Relaxed point defects in Tl4Y7UCl28 (P1)

Each is one defect in a periodic cell, named by the atoms that it adds and removes. Nearby atoms may have rearranged, and its site needn't be the most stable one. Unless it was free, the lattice is the bulk crystal's, which may come from another functional.

One Cl vacancy (Cl55Tl8U2Y14, net moment 7 μB), relaxed in r2SCAN+rVV10:
79
Lattice="13.7466 0.0338 0.3801 20.589 -12.6301 0.6069 34.5546 -3.1511 -11.5907" pbc="T T T"
Tl 53.147 -12.168 -10.576
Tl 60.005 -12.201 -10.409
Cl 49.868 -11.912 -9.951
Cl 41.875 -8.622 -9.859
Cl 48.744 -8.516 -9.781
Cl 51.48 -14.952 -9.608
Cl 56.794 -11.884 -9.613
Cl 45.475 -9.174 -9.618
Cl 52.35 -9.082 -9.566
Cl 58.333 -14.93 -9.364
Cl 54.792 -14.636 -9.411
Cl 38.141 -5.741 -9.418
Cl 45.04 -5.694 -9.358
Cl 61.674 -14.667 -9.295
Cl 34.656 -5.278 -9.196
Cl 41.506 -5.303 -9.084
Y 32.592 -3.628 -8.578
Y 39.985 -7.402 -8.363
Y 39.492 -3.616 -8.387
Y 46.845 -7.356 -8.276
U 43.406 -9.98 -7.972
Y 49.756 -13.809 -7.912
U 50.253 -9.962 -7.943
Y 56.621 -13.817 -7.623
Cl 44.895 -12.195 -7.175
Cl 51.791 -12.154 -7.181
Cl 23.81 -2.827 -7.073
Cl 41.463 -11.755 -7.013
Cl 27.365 -2.498 -6.986
Cl 48.358 -11.743 -6.915
Cl 30.69 -2.747 -6.915
Cl 34.789 -8.309 -6.828
Cl 38.326 -8.657 -6.658
Cl 32.511 -5.653 -6.651
Cl 34.219 -2.554 -6.743
Cl 41.858 -8.165 -6.562
Cl 39.55 -5.517 -6.405
Tl 28.963 -5.203 -5.93
Tl 35.865 -5.325 -5.818
Tl 32.322 -9.885 -5.42
Tl 39.733 -10.409 -4.376
Cl 29.262 -10.224 -4.231
Cl 23.862 -7.119 -4.051
Cl 36.139 -10.209 -3.977
Cl 27.175 -7.408 -3.921
Cl 30.756 -7.17 -3.943
Cl 34.578 -13.306 -3.792
Cl 34.076 -7.399 -3.759
Cl 38.095 -13.063 -3.717
Cl 41.429 -13.233 -3.63
Cl 20.572 -4.052 -3.636
Cl 17.187 -3.785 -3.555
Cl 45.002 -13.01 -3.507
Cl 27.448 -4.051 -3.351
Cl 24.057 -3.747 -3.315
Y 12.192 -1.977 -2.904
Y 18.743 -5.816 -2.7
Y 19.063 -1.976 -2.743
Y 22.154 -8.363 -2.388
Y 25.586 -5.791 -2.436
Y 29.363 -12.174 -2.239
Y 29.028 -8.327 -2.215
Y 36.175 -12.141 -2.039
Cl 27.462 -10.383 -1.46
Cl 24.022 -10.116 -1.501
Cl 30.836 -10.087 -1.285
Cl 7.118 -1.093 -1.347
Cl 10.436 -0.886 -1.207
Cl 34.392 -10.344 -1.095
Cl 16.79 -6.704 -1.078
Cl 13.975 -1.069 -1.104
Cl 17.319 -0.859 -1.044
Cl 20.339 -7.002 -0.898
Cl 12.055 -3.913 -0.88
Cl 23.669 -6.737 -0.795
Cl 18.964 -3.891 -0.75
Cl 27.209 -7.031 -0.685
Tl 8.82 -3.656 -0.434
Tl 15.765 -3.599 -0.258
